Relaxed structures from a DFT study of Fe on C's site in SiC (P63mc)

They can include metastable forms and reference structures, such as a clean host or a free molecule. Learned potentials proposed many of the starting structures, and made any amorphous part.

A periodic cell (C91FeSi92, charge -1, atomic moments summing to 0.6 μB), relaxed in r2SCAN:
184
Lattice="1.5389 7.9964 10.0772 10.7724 7.9964 0 -9.2335 10.6619 0" pbc="T T T"
Si -1.531 2.648 0.013
Si -3.078 5.326 0
Si -0.006 5.333 0.006
Si 3.08 5.338 0.006
Si 6.149 5.327 -0.001
Si -4.619 7.991 0.004
Si 1.53 7.995 0.001
Si 4.604 7.999 0.001
Si -3.068 10.658 0
Si 4.611 13.329 0
Si 3.064 16.01 0.012
Si 1.379 18.566 0.231
Fe -7.795 11.492 1.314
C 1.608 2.782 1.902
C -0.006 5.343 1.895
C 3.087 5.359 1.892
C -4.61 7.986 1.893
C -1.541 7.997 1.888
C 1.529 8 1.891
C 4.596 8.003 1.888
C 7.618 8.008 1.876
C -6.02 10.663 1.902
C -3.049 10.655 1.889
C 0.006 10.658 1.885
C 3.075 10.66 1.887
C 6.147 10.665 1.886
C 9.216 10.671 1.9
C -4.592 13.341 1.887
C -1.544 13.307 1.885
C 1.537 13.316 1.885
C 4.617 13.323 1.887
C 7.695 13.329 1.889
C -0.03 15.921 1.876
C -3.084 15.994 1.887
C 3.075 15.972 1.898
Si -0.058 17.736 2.37
Si -1.541 4.448 2.527
Si 1.551 4.477 2.527
Si -3.077 7.104 2.521
Si -0.008 7.112 2.523
Si 3.071 7.12 2.523
Si 6.128 7.107 2.519
Si -4.58 9.766 2.525
Si -1.528 9.771 2.519
Si 1.538 9.774 2.521
Si 4.614 9.775 2.518
Si 7.683 9.774 2.516
Si 10.8 9.869 2.535
Si -3.073 12.428 2.517
Si -0.001 12.432 2.517
Si 3.077 12.436 2.516
Si 6.155 12.438 2.515
Si -4.619 15.113 2.52
Si -1.557 15.08 2.517
Si 1.532 15.093 2.515
Si 4.62 15.098 2.523
Si 3.175 17.744 2.534
Si -6.105 12.468 2.564
C 0.021 17.781 4.334
C 1.538 4.462 4.423
C -0.003 7.113 4.418
C 3.075 7.115 4.417
C -4.598 9.765 4.421
C -1.534 9.772 4.416
C 1.539 9.774 4.416
C 4.617 9.774 4.412
C 7.691 9.776 4.407
C -6.152 12.442 4.438
C -3.079 12.436 4.416
C -0.001 12.436 4.415
C 3.078 12.439 4.41
C 6.155 12.439 4.411
C 9.233 12.443 4.42
C -4.622 15.107 4.42
C -1.543 15.101 4.409
C 1.54 15.1 4.408
C 4.621 15.102 4.416
C 7.698 15.102 4.417
C -3.082 17.769 4.408
C 3.091 17.754 4.422
C 1.532 20.453 4.422
Si -0.001 5.337 5.048
Si -1.539 7.998 5.045
Si 1.536 7.998 5.049
Si 4.617 7.997 5.041
Si -3.073 10.66 5.044
Si 0.001 10.658 5.045
Si 3.078 10.662 5.041
Si 6.156 10.662 5.034
Si 9.227 10.665 5.041
Si -4.615 13.33 5.049
Si -1.54 13.326 5.039
Si 1.538 13.327 5.035
Si 4.617 13.327 5.037
Si 7.694 13.327 5.04
Si -6.161 16.002 5.049
Si -3.079 15.994 5.035
Si 0.002 16.004 5.004
Si 3.079 15.986 5.042
Si 6.159 15.99 5.041
Si -1.527 18.655 5.003
Si 1.547 18.662 5.002
Si 4.628 18.652 5.034
Si 3.077 21.337 5.036
C 1.532 7.995 6.933
C -3.076 10.664 6.931
C -0.001 10.656 6.934
C 3.076 10.663 6.922
C 6.155 10.661 6.918
C -4.616 13.331 6.935
C -1.539 13.325 6.928
C 1.537 13.328 6.923
C 4.615 13.328 6.923
C 7.688 13.325 6.927
C 10.767 13.329 6.935
C -6.161 15.999 6.938
C -3.078 15.991 6.923
C 0 15.999 6.905
C 3.076 15.988 6.929
C 6.152 15.991 6.927
C 9.229 15.992 6.933
C -4.616 18.657 6.921
C -1.531 18.654 6.902
C 1.54 18.657 6.906
C 4.619 18.655 6.926
C -0.007 21.322 6.926
C 3.077 21.327 6.927
Si -1.539 16.882 7.548
Si 1.536 16.884 7.548
Si -3.073 19.545 7.547
Si 0.002 19.542 7.547
Si 3.077 19.547 7.548
Si 0.003 8.875 7.584
Si 3.072 8.882 7.578
Si -1.536 11.547 7.567
Si 1.537 11.549 7.558
Si 4.618 11.549 7.556
Si 7.69 11.547 7.559
Si -3.077 14.217 7.562
Si -0.001 14.22 7.551
Si 3.076 14.213 7.56
Si 6.152 14.216 7.56
Si 9.226 14.214 7.563
Si -7.703 16.891 7.584
Si -4.618 16.882 7.559
Si 4.614 16.88 7.558
Si 7.688 16.882 7.56
Si 6.155 19.548 7.56
Si 1.533 22.208 7.556
Si 4.613 22.218 7.565
C 3.144 8.925 9.398
C 1.524 11.56 9.449
C 4.632 11.572 9.443
C -0.004 14.22 9.449
C -4.617 16.865 9.45
C -1.543 16.878 9.446
C 1.534 16.879 9.447
C 7.668 16.886 9.447
C -3.048 19.549 9.439
C 0.005 19.537 9.444
C 3.077 19.544 9.446
C 1.528 22.19 9.444
C -1.537 11.546 9.46
C -3.078 14.211 9.455
C 3.074 14.214 9.456
C 6.153 14.223 9.453
C 9.222 14.212 9.456
C 4.605 16.88 9.453
C 10.737 16.87 9.474
C 6.151 19.548 9.453
C -1.541 22.21 9.451
C 4.613 22.217 9.459
C 3.048 24.856 9.474
Si 3.076 10.707 10.046
Si -4.578 18.635 10.045
Si -0.006 15.994 10.075
Si 9.199 15.997 10.073
Si 1.541 18.656 10.072
Si 4.613 18.658 10.075
Si 7.691 18.659 10.076
Si -3.082 21.32 10.076
Si -0.007 21.311 10.072
Si 3.075 21.321 10.073
Si 1.523 23.959 10.072

A periodic cell (C91FeSi92, charge +1, atomic moments summing to 1.1 μB), relaxed in r2SCAN:
184
Lattice="1.5389 7.9964 10.0772 10.7724 7.9964 0 -9.2335 10.6619 0" pbc="T T T"
Si 3.078 5.328 0.001
Si 1.54 7.995 0.001
Si 0.002 10.664 0.001
Si 3.081 10.663 0.002
Si -4.617 13.328 0.003
Si -1.542 13.329 -0.001
Si 1.54 13.33 0.001
Si 4.621 13.33 0.001
Si 3.08 16.001 0
Fe -8.302 11.106 1.459
C 1.546 2.639 1.879
C 0 5.327 1.886
C 3.081 5.32 1.888
C -4.615 7.998 1.888
C -1.536 7.999 1.884
C 1.547 7.995 1.887
C 4.639 7.994 1.886
C 7.751 8.02 1.863
C -6.159 10.664 1.893
C -3.079 10.667 1.886
C 0.002 10.665 1.887
C 3.082 10.659 1.887
C 6.155 10.661 1.884
C 9.199 10.701 1.887
C -4.609 13.329 1.891
C -1.526 13.345 1.887
C 1.544 13.322 1.888
C 4.626 13.312 1.888
C 7.688 13.341 1.883
C 3.104 15.943 1.901
C -3.061 16.002 1.883
C 0.053 16.03 1.869
Si 1.536 4.44 2.52
Si -1.555 4.472 2.521
Si -3.074 7.113 2.515
Si 0.005 7.11 2.512
Si 3.09 7.106 2.515
Si 6.194 7.114 2.511
Si -4.605 9.768 2.528
Si -1.534 9.776 2.514
Si 1.543 9.774 2.514
Si 4.62 9.773 2.516
Si 7.686 9.788 2.518
Si -3.066 12.448 2.521
Si 0.004 12.442 2.516
Si 3.083 12.432 2.52
Si 6.161 12.434 2.518
Si -4.602 15.109 2.518
Si -1.514 15.133 2.513
Si 1.552 15.087 2.526
Si 4.644 15.067 2.53
Si 0.137 17.849 2.454
Si 10.697 9.895 2.622
Si -6.131 12.447 2.553
Si 3.214 17.603 2.717
C 1.546 4.443 4.408
C 0.001 7.107 4.402
C 3.087 7.108 4.408
C -4.606 9.774 4.419
C -1.535 9.776 4.405
C 1.542 9.773 4.406
C 4.621 9.773 4.411
C 7.697 9.781 4.411
C -6.153 12.435 4.433
C -3.07 12.446 4.414
C 0.004 12.445 4.406
C 3.081 12.434 4.415
C 6.158 12.436 4.412
C 9.229 12.444 4.411
C -4.602 15.107 4.41
C -1.521 15.119 4.405
C 1.553 15.101 4.419
C 4.625 15.093 4.424
C 7.692 15.103 4.404
C -3.057 17.776 4.404
C 0.048 17.796 4.378
C 3.118 17.729 4.532
C 1.53 20.465 4.471
Si -0.002 5.332 5.023
Si -1.544 7.995 5.015
Si 1.541 7.996 5.017
Si 4.627 7.997 5.027
Si -3.066 10.667 5.037
Si 0.003 10.669 5.018
Si 3.08 10.657 5.033
Si 6.155 10.662 5.037
Si -4.604 13.334 5.045
Si -1.529 13.338 5.033
Si 1.543 13.322 5.038
Si 4.62 13.315 5.044
Si 7.69 13.33 5.037
Si -6.143 15.993 5.024
Si -3.062 16 5.033
Si 0.019 16.006 5.022
Si 6.161 15.988 5.042
Si -1.517 18.666 5.021
Si 9.214 10.679 5.069
Si 3.09 15.95 5.098
Si 1.559 18.666 5.061
Si 4.649 18.658 5.083
Si 3.088 21.337 5.06
C 1.527 7.993 6.911
C -3.074 10.667 6.924
C -0.004 10.675 6.899
C 3.075 10.655 6.928
C 6.156 10.66 6.925
C -4.611 13.331 6.931
C -1.535 13.336 6.922
C 1.54 13.324 6.927
C 4.616 13.32 6.932
C 7.69 13.327 6.925
C 10.763 13.319 6.905
C -6.146 15.989 6.91
C -3.072 15.997 6.922
C 0.007 16.003 6.915
C 6.152 15.991 6.927
C 9.214 15.987 6.893
C -4.617 18.656 6.923
C -1.53 18.66 6.915
C 1.548 18.663 6.941
C -0.009 21.328 6.943
C 3.084 21.328 6.939
C 3.081 15.975 6.964
C 4.629 18.661 6.954
Si -0.041 8.901 7.481
Si 3.074 8.879 7.534
Si 1.533 11.549 7.546
Si 9.229 14.216 7.541
Si -7.698 16.855 7.5
Si -4.612 16.878 7.547
Si 7.688 16.884 7.548
Si -3.073 19.547 7.549
Si 4.619 11.544 7.556
Si -1.538 11.559 7.551
Si 7.688 11.553 7.565
Si -3.072 14.222 7.557
Si 0.004 14.222 7.552
Si 3.078 14.202 7.574
Si 6.153 14.214 7.559
Si -1.532 16.886 7.551
Si 1.542 16.881 7.567
Si 4.62 16.877 7.572
Si 0.003 19.548 7.564
Si 3.086 19.55 7.572
Si 6.165 19.552 7.569
Si 1.536 22.211 7.558
Si 4.623 22.215 7.563
C 1.53 11.549 9.445
C -1.54 11.559 9.449
C 0.003 14.221 9.448
C 9.231 14.218 9.44
C -4.615 16.874 9.446
C -1.537 16.884 9.448
C 7.678 16.886 9.443
C 10.683 16.914 9.354
C -3.075 19.549 9.449
C 3.062 24.841 9.391
C 3.071 8.88 9.452
C 4.617 11.547 9.45
C -3.076 14.22 9.451
C 3.078 14.208 9.462
C 6.153 14.215 9.454
C 1.541 16.884 9.457
C 4.617 16.881 9.461
C 0 19.548 9.456
C 3.081 19.55 9.46
C 6.159 19.552 9.457
C -1.545 22.214 9.457
C 1.535 22.208 9.451
C 4.619 22.221 9.459
Si 1.397 7.977 9.79
Si -0.007 10.667 10.067
Si 3.069 10.685 10.054
Si -1.538 13.334 10.072
Si 1.536 13.329 10.076
Si 7.694 13.329 10.074
Si -3.07 15.99 10.075
Si 0.003 15.997 10.074
Si 6.152 15.993 10.076
Si 9.205 15.997 10.052
Si -4.591 18.636 10.052
Si -1.534 18.658 10.075
Si 7.694 18.662 10.073
Si 1.531 23.979 10.06

A periodic cell (C91FeSi92, charge +3, atomic moments summing to 2.7 μB), relaxed in r2SCAN:
184
Lattice="1.5389 7.9964 10.0772 10.7724 7.9964 0 -9.2335 10.6619 0" pbc="T T T"
Si -3.084 5.347 -0.001
Si -1.54 7.996 0.003
Si 1.535 7.998 0.003
Si -3.074 10.658 0.001
Si -0.002 10.658 0.004
Si 3.071 10.66 0
Si -4.617 13.326 0
Si -1.542 13.32 0
Si 1.537 13.322 0.001
Fe 9.531 8.712 1.38
C 1.579 2.695 1.886
C 0.005 5.331 1.889
C 3.09 5.341 1.885
C -4.625 7.995 1.887
C -1.543 7.995 1.892
C 1.54 7.997 1.891
C 4.623 8.002 1.885
C 7.686 8.007 1.878
C -6.175 10.677 1.877
C -3.086 10.661 1.889
C -0.007 10.656 1.892
C 3.071 10.659 1.888
C 6.133 10.678 1.883
C 9.222 10.666 1.88
C -4.61 13.327 1.889
C -1.541 13.309 1.888
C 1.538 13.318 1.89
C 4.604 13.331 1.885
C 7.69 13.323 1.888
C -0.008 15.942 1.887
C -3.073 15.989 1.885
C 3.05 15.999 1.876
Si -1.536 4.483 2.534
Si 1.559 4.48 2.527
Si -3.079 7.111 2.523
Si -0.002 7.117 2.52
Si 3.078 7.112 2.52
Si 6.126 7.085 2.534
Si -4.606 9.763 2.526
Si -1.543 9.769 2.524
Si 1.532 9.773 2.522
Si 4.599 9.777 2.525
Si -3.078 12.432 2.524
Si -0.001 12.427 2.525
Si 3.073 12.431 2.524
Si -6.133 12.454 2.535
Si 6.143 12.455 2.528
Si -4.615 15.102 2.521
Si -1.561 15.065 2.53
Si 1.534 15.073 2.536
Si 4.624 15.096 2.526
Si 7.613 9.822 2.58
Si 10.865 9.953 2.644
Si -0.109 17.599 2.644
Si 3.201 17.697 2.57
C 1.544 4.448 4.416
C -0.001 7.107 4.414
C 3.081 7.108 4.412
C -4.625 9.774 4.413
C -1.544 9.771 4.418
C 1.536 9.771 4.417
C 4.616 9.774 4.415
C 7.69 9.776 4.434
C -6.154 12.445 4.42
C -3.079 12.435 4.415
C -0.001 12.434 4.42
C 3.075 12.437 4.416
C 6.151 12.44 4.417
C 9.232 12.44 4.414
C -4.614 15.103 4.411
C -1.54 15.096 4.419
C 1.534 15.099 4.422
C 4.608 15.107 4.412
C 7.691 15.104 4.416
C -3.076 17.768 4.413
C 3.066 17.776 4.407
C -0.008 17.751 4.464
C 1.551 20.454 4.463
Si 0.003 5.334 5.035
Si -1.541 7.996 5.032
Si 1.541 7.995 5.024
Si 4.615 7.998 5.034
Si -3.081 10.662 5.036
Si -0.003 10.658 5.033
Si 3.075 10.662 5.031
Si -4.608 13.33 5.043
Si -1.541 13.318 5.041
Si 1.537 13.317 5.042
Si 4.61 13.327 5.039
Si 7.685 13.33 5.039
Si -6.145 15.995 5.034
Si -3.078 15.985 5.042
Si 3.069 15.977 5.049
Si 6.15 15.992 5.038
Si 4.626 18.672 5.048
Si 6.14 10.671 5.054
Si 9.222 10.678 5.064
Si -0.004 15.959 5.074
Si -1.557 18.659 5.064
Si 1.536 18.66 5.056
Si 3.105 21.344 5.073
C 1.547 7.993 6.923
C -3.084 10.66 6.924
C 0 10.663 6.935
C 3.08 10.667 6.92
C 6.154 10.662 6.933
C -4.615 13.326 6.928
C -1.54 13.327 6.927
C 1.538 13.329 6.928
C 4.615 13.329 6.925
C 7.691 13.325 6.924
C 10.769 13.323 6.921
C -6.145 15.988 6.919
C -3.075 15.989 6.925
C -0.002 15.986 6.944
C 3.074 15.996 6.928
C 6.15 15.991 6.922
C 9.232 15.991 6.933
C -4.606 18.653 6.918
C -1.538 18.656 6.936
C 1.538 18.657 6.928
C 4.609 18.656 6.927
C -0.002 21.323 6.936
C 3.082 21.327 6.943
Si 0.003 8.883 7.51
Si 3.1 8.892 7.515
Si -1.551 11.555 7.543
Si 1.546 11.557 7.544
Si 9.228 14.206 7.542
Si -7.688 16.859 7.515
Si 7.681 16.884 7.541
Si 4.619 11.555 7.558
Si 7.691 11.551 7.563
Si -3.079 14.213 7.559
Si -0.002 14.209 7.567
Si 3.079 14.216 7.559
Si 6.152 14.216 7.555
Si -4.609 16.877 7.552
Si -1.542 16.877 7.568
Si 1.536 16.879 7.569
Si 4.614 16.88 7.56
Si -3.075 19.547 7.561
Si -0.001 19.546 7.567
Si 3.077 19.547 7.566
Si 6.151 19.547 7.556
Si 1.538 22.211 7.563
Si 4.625 22.21 7.562
C 3.118 8.897 9.422
C -1.56 11.564 9.442
C 1.55 11.561 9.445
C 6.156 14.217 9.45
C 9.228 14.201 9.443
C 7.672 16.892 9.44
C 10.756 16.891 9.45
C 3.085 24.837 9.422
C 4.616 11.552 9.453
C -3.082 14.215 9.454
C 0 14.213 9.459
C 3.08 14.219 9.453
C -4.615 16.879 9.45
C -1.54 16.879 9.458
C 1.536 16.88 9.458
C 4.61 16.881 9.454
C -3.073 19.546 9.455
C 0 19.544 9.456
C 3.074 19.545 9.456
C 6.149 19.544 9.451
C -1.541 22.208 9.455
C 1.536 22.212 9.456
C 4.618 22.207 9.455
Si 1.626 7.946 9.843
Si -0.009 10.754 10.008
Si 9.15 15.956 10.007
Si 3.086 10.673 10.069
Si 1.544 13.345 10.076
Si 4.618 13.331 10.073
Si 7.681 13.314 10.073
Si -3.074 15.989 10.074
Si 6.138 15.989 10.073
Si -4.594 18.65 10.06
Si 7.68 18.666 10.072
Si 6.154 21.32 10.074
Si 1.531 23.977 10.07
Si 4.632 23.972 10.059

A periodic cell (C47FeSi48), relaxed in r2SCAN:
96
Lattice="0 0 10.0772 9.2335 5.3309 0 0 10.6619 0" pbc="T T T"
Si 0.002 0 0.273
C 1.569 2.747 1.862
C 4.599 2.655 1.883
C 3.077 5.332 1.88
C 6.071 5.318 1.863
C 0 5.351 1.884
C 1.594 7.928 1.862
C 4.635 7.986 1.884
C 7.663 8.077 1.862
C 3.164 10.647 1.862
C 6.156 10.66 1.88
C 7.641 13.26 1.863
Si -0.001 1.973 2.442
Si 7.526 4.345 2.444
Si 1.709 9.674 2.442
Si 3.054 1.763 2.507
Si 4.575 4.426 2.514
Si 1.545 4.487 2.513
Si 3.113 7.08 2.514
Si 6.175 7.095 2.507
Si 4.659 9.756 2.513
Si 7.688 9.817 2.514
Si 6.12 12.411 2.514
Si 9.232 12.462 2.507
Fe 0.003 0.001 2.906
C 3.076 1.776 4.401
C 1.54 4.444 4.41
C 4.614 4.441 4.41
C 7.701 4.447 4.391
C -0.001 7.108 4.401
C 3.079 7.106 4.41
C 6.155 7.107 4.401
C 9.232 7.098 4.391
C 1.53 9.777 4.391
C 4.619 9.773 4.41
C 7.694 9.775 4.41
C 6.154 12.437 4.41
Si 1.546 2.657 5.031
Si 4.617 2.665 5.031
Si 0.001 5.33 5.03
Si 3.078 5.331 5.037
Si 6.159 5.341 5.031
Si 1.529 7.994 5.031
Si 4.617 7.997 5.03
Si 7.687 7.988 5.031
Si 3.075 10.672 5.031
Si 6.156 10.661 5.037
Si 7.705 13.325 5.031
Si 0 0 5.138
C 1.539 2.657 6.932
C 4.618 2.666 6.915
C 0.001 5.33 6.914
C 3.079 5.331 6.918
C 6.164 5.334 6.933
C 1.533 8.001 6.932
C 4.617 7.997 6.914
C 7.696 7.988 6.932
C 3.071 10.665 6.932
C 6.157 10.662 6.918
C 7.702 13.333 6.933
C 0.001 0 6.978
Si 3.083 3.555 7.548
Si 1.539 6.216 7.548
Si 4.616 6.222 7.548
Si 6.153 8.886 7.548
Si 7.697 11.547 7.548
Si 4.621 11.553 7.548
Si 1.537 0.886 7.611
Si 0.001 3.556 7.553
Si 6.156 3.553 7.554
Si 7.7 6.217 7.611
Si 0.002 8.89 7.611
Si 3.081 8.884 7.553
C 0.002 3.558 9.445
C 3.088 3.559 9.437
C 6.155 3.553 9.445
C 1.54 6.21 9.436
C 4.611 6.225 9.437
C 3.083 8.883 9.445
C 6.149 8.89 9.436
C 7.697 11.542 9.437
C 4.627 11.556 9.436
C 1.537 0.887 9.523
C 7.702 6.217 9.524
C 0.002 8.891 9.524
Si 1.55 2.686 10.068
Si 4.616 2.665 10.07
Si 0.001 5.333 10.071
Si 3.079 5.331 10.068
Si 6.134 5.33 10.069
Si 1.552 7.977 10.068
Si 4.619 7.995 10.071
Si 7.685 8.017 10.069
Si 3.102 10.661 10.068
Si 6.156 10.662 10.068
Si 7.683 13.309 10.069

A periodic cell (C47FeSi48, charge +2, atomic moments summing to 1.9 μB), relaxed in r2SCAN:
96
Lattice="0 0 10.0772 9.2335 5.3309 0 0 10.6619 0" pbc="T T T"
Si 0.012 10.65 0.067
C 1.592 2.714 1.849
C 6.092 5.327 1.85
C 1.578 7.917 1.849
C 7.66 8.043 1.847
C 0.01 5.326 1.867
C 3.086 5.322 1.858
C 4.633 7.982 1.866
C 6.166 10.647 1.859
C 3.163 10.657 1.85
C 7.673 13.248 1.851
C 4.619 13.312 1.867
Si 0.009 2.099 2.492
Si 4.579 4.416 2.508
Si 1.561 4.481 2.505
Si 0.008 7.088 2.506
Si 3.124 7.062 2.507
Si 6.158 7.099 2.506
Si 1.839 9.593 2.493
Si 4.678 9.747 2.507
Si 7.692 9.809 2.507
Si 3.092 12.429 2.508
Si 6.127 12.393 2.51
Si 7.42 14.929 2.493
Fe 0.013 10.651 2.862
C 0.011 1.759 4.373
C 1.55 4.432 4.395
C 4.625 4.431 4.397
C 0.01 7.092 4.391
C 3.087 7.095 4.395
C 6.161 7.098 4.391
C 1.542 9.766 4.373
C 4.628 9.762 4.397
C 7.703 9.762 4.396
C 3.09 12.43 4.393
C 6.165 12.425 4.399
C 7.709 15.095 4.374
Si 1.573 2.658 5.029
Si 0.01 5.313 5.026
Si 3.087 5.32 5.031
Si 6.151 5.338 5.029
Si 1.54 7.963 5.027
Si 4.622 7.988 5.026
Si 7.682 7.988 5.028
Si 6.167 10.649 5.032
Si 3.103 10.669 5.029
Si 4.631 13.319 5.027
Si 7.714 13.293 5.029
Si 0.009 10.651 5.12
C 1.548 2.648 6.915
C 0.011 5.318 6.903
C 3.09 5.32 6.906
C 6.173 5.32 6.916
C 1.545 7.99 6.914
C 4.626 7.985 6.903
C 7.708 7.978 6.914
C 6.167 10.65 6.907
C 0.01 10.65 6.949
C 3.082 10.651 6.915
C 4.629 13.316 6.905
C 7.71 13.32 6.916
Si 0.012 3.546 7.537
Si 3.095 3.545 7.534
Si 1.55 6.202 7.532
Si 4.624 6.211 7.534
Si 3.093 8.871 7.537
Si 6.161 8.874 7.533
Si 4.633 11.542 7.534
Si 7.707 11.532 7.534
Si 6.165 14.202 7.539
Si 7.704 6.21 7.569
Si 0.012 8.871 7.569
Si 1.553 11.541 7.568
C 0.011 3.544 9.431
C 3.095 3.546 9.425
C 1.549 6.202 9.422
C 4.622 6.213 9.425
C 3.091 8.874 9.432
C 6.161 8.878 9.423
C 4.635 11.544 9.424
C 7.708 11.534 9.425
C 6.165 14.204 9.432
C 7.702 6.209 9.483
C 0.012 8.868 9.482
C 1.556 11.542 9.482
Si 1.559 2.676 10.04
Si 0.011 5.321 10.05
Si 3.087 5.321 10.043
Si 6.142 5.317 10.041
Si 1.563 7.966 10.04
Si 4.629 7.984 10.049
Si 7.695 8.005 10.038
Si 3.112 10.649 10.041
Si 6.167 10.65 10.044
Si 7.691 13.298 10.042
Si 4.625 13.315 10.05

A periodic cell (C47FeSi48, charge +1, atomic moments summing to 1.1 μB), relaxed in r2SCAN:
96
Lattice="0 0 10.0772 9.2335 5.3309 0 0 10.6619 0" pbc="T T T"
Si 1.553 2.665 0.012
Si 0.013 5.325 0.015
Si 3.087 5.329 0.016
Si 4.623 7.993 0.012
Si 6.168 10.65 0.016
Si 4.625 13.316 0.014
Si 7.703 13.325 0.017
Fe 8.296 5.793 1.465
C 1.582 2.7 1.907
C 0.001 5.312 1.902
C 6.155 5.33 1.91
C 3.08 5.357 1.901
C 1.488 8.019 1.879
C 4.6 7.996 1.898
C 7.681 7.965 1.896
C 6.136 10.623 1.902
C 3.032 10.681 1.878
C 4.629 13.324 1.902
C 7.676 13.269 1.914
Si 3.09 1.787 2.533
Si 4.61 4.439 2.544
Si 1.556 4.467 2.539
Si 3.054 7.137 2.527
Si 1.413 9.841 2.461
Si 4.577 9.763 2.524
Si 7.692 9.756 2.543
Si 6.137 12.394 2.542
Si 9.222 12.412 2.537
Si 0.079 1.899 2.637
Si 6.125 7.112 2.563
Si 7.575 14.941 2.709
C 3.078 1.779 4.423
C 1.542 4.448 4.428
C 4.609 4.44 4.434
C 3.069 7.115 4.416
C 6.156 7.097 4.444
C 1.497 9.791 4.382
C 4.602 9.764 4.413
C 7.688 9.763 4.433
C 6.147 12.42 4.433
C 9.223 12.428 4.428
C 0.016 1.8 4.482
C 7.663 15.058 4.527
Si 1.528 8.003 5.021
Si 3.066 10.657 5.017
Si 1.562 2.685 5.072
Si -0.001 5.322 5.054
Si 3.075 5.34 5.053
Si 6.135 5.325 5.088
Si 9.221 5.331 5.059
Si 4.608 7.994 5.05
Si 7.69 7.997 5.073
Si 6.143 10.645 5.052
Si 4.616 13.321 5.056
Si 7.682 13.278 5.095
C 1.561 2.678 6.941
C 0.005 5.322 6.941
C 3.088 5.331 6.94
C 1.551 7.989 6.91
C 4.621 7.99 6.936
C 3.094 10.647 6.901
C 6.162 10.645 6.94
C 0.018 10.653 6.944
C 4.624 13.32 6.942
C 6.159 5.324 6.967
C 7.702 7.985 6.957
C 7.694 13.294 6.96
Si 0.012 8.85 7.528
Si 1.587 11.56 7.512
Si 0.015 3.55 7.57
Si 3.096 3.558 7.58
Si 1.547 6.213 7.561
Si 4.62 6.22 7.577
Si 7.707 6.209 7.566
Si 3.084 8.879 7.554
Si 6.157 8.874 7.574
Si 4.628 11.54 7.561
Si 7.7 11.526 7.588
Si 6.162 14.199 7.575
C 0.027 8.839 9.415
C 1.638 11.575 9.385
C 0.017 3.547 9.466
C 3.094 3.555 9.475
C 1.553 6.205 9.459
C 4.625 6.219 9.469
C 7.713 6.208 9.473
C 3.089 8.879 9.455
C 6.165 8.876 9.466
C 4.646 11.544 9.46
C 7.707 11.543 9.481
C 6.167 14.202 9.468
Si 0.151 10.628 9.818
Si 6.137 5.302 10.073
Si 1.556 7.975 10.072
Si 7.71 8.013 10.075
Si 3.116 10.657 10.07

A periodic cell (C47FeSi48, charge +3, net moment 3 μB), relaxed in HSE06:
96
Lattice="0 0 10.0772 9.2335 5.3309 0 0 10.6619 0" pbc="T T T"
Si 1.551 2.669 0.001
Si 0.01 5.336 0.009
Si 3.075 5.322 0.007
Si 4.616 7.994 0.004
Si 6.158 10.662 0.007
Si 4.613 13.308 0.01
Si 7.69 13.307 0.001
Fe 8.03 6.022 1.4
C 1.585 2.692 1.897
C 0.011 5.317 1.9
C 3.092 5.343 1.896
C 6.163 5.328 1.897
C 1.514 8 1.886
C 4.6 8 1.896
C 7.695 7.983 1.896
C 6.151 10.629 1.897
C 3.058 10.67 1.889
C 4.628 13.317 1.901
C 7.69 13.266 1.897
Si 4.603 4.419 2.55
Si 1.563 4.47 2.543
Si 3.08 7.102 2.542
Si 4.62 9.765 2.541
Si 7.703 9.788 2.549
Si 3.095 12.444 2.549
Si 6.138 12.396 2.543
Si 9.232 12.409 2.547
Si 6.086 7.141 2.594
Si 1.648 9.702 2.573
Si 0.1 1.979 2.672
Si 7.567 14.909 2.669
C 1.546 4.439 4.428
C 4.62 4.437 4.43
C 0 7.094 4.429
C 3.079 7.103 4.424
C 1.533 9.77 4.412
C 4.616 9.767 4.423
C 7.696 9.763 4.43
C 3.084 12.435 4.431
C 6.156 12.425 4.428
C 0.017 1.787 4.482
C 6.154 7.103 4.452
C 7.687 15.074 4.479
Si 1.538 7.971 5.049
Si 1.575 2.68 5.082
Si 0.007 5.319 5.059
Si 3.079 5.328 5.057
Si 6.14 5.325 5.076
Si 4.606 7.998 5.064
Si 7.688 8.004 5.077
Si 0.004 10.653 5.053
Si 3.094 10.666 5.051
Si 6.155 10.653 5.058
Si 4.625 13.319 5.059
Si 7.694 13.28 5.081
C 1.556 2.668 6.949
C 0.006 5.321 6.94
C 3.087 5.324 6.939
C 1.551 7.984 6.926
C 4.62 7.991 6.941
C 0.015 10.647 6.94
C 3.09 10.649 6.928
C 6.162 10.65 6.94
C 4.622 13.319 6.94
C 7.694 13.303 6.949
C 6.16 5.322 6.958
C 7.702 7.988 6.959
Si 7.702 6.209 7.535
Si 0.009 8.844 7.527
Si 1.574 11.554 7.528
Si 0.017 3.554 7.563
Si 3.095 3.553 7.575
Si 1.547 6.206 7.563
Si 4.612 6.219 7.562
Si 3.083 8.876 7.561
Si 6.152 8.882 7.562
Si 4.629 11.543 7.564
Si 7.701 11.529 7.575
Si 6.158 14.195 7.563
C 0.014 8.832 9.432
C 1.59 11.557 9.433
C 3.087 3.549 9.47
C 0.018 3.558 9.46
C 1.548 6.21 9.461
C 4.605 6.222 9.458
C 7.695 6.214 9.466
C 3.083 8.878 9.46
C 6.146 8.888 9.458
C 4.626 11.541 9.462
C 7.7 11.538 9.47
C 6.156 14.192 9.459
Si 0.097 10.6 9.811
Si 6.085 5.285 10.023
Si 7.695 8.072 10.022
Si 1.559 7.974 10.068
Si 3.104 10.647 10.071
